Relaxed point defects in HfNiSb (F-43m)

Each is one defect in a periodic cell, named by the atoms that it adds and removes. Nearby atoms may have rearranged, and its site needn't be the most stable one. Unless it was free, the lattice is the bulk crystal's, which may come from another functional.

One interstitial He atom (HeHf4Ni4Sb4), relaxed in r2SCAN with the lattice free:
13
Lattice="-0.0005 0.0004 -6.1084 6.1084 0.0004 0.0004 -0.0005 -6.1084 0.0005" pbc="T T T"
Sb 3.066 -6.042 -6.102
Hf 6.081 -6.046 -6.098
Sb 6.086 -2.953 -6.103
Hf 3.071 -2.949 -6.099
Ni 1.522 -4.498 -4.593
Ni 4.576 -1.443 -4.593
Hf 3.071 -6.046 -3.087
Sb 6.085 -6.042 -3.083
Sb 3.067 -2.953 -3.084
Hf 6.082 -2.949 -3.088
He 1.523 -4.499 -1.54
Ni 4.577 -4.498 -1.539
Ni 1.522 -1.444 -1.539
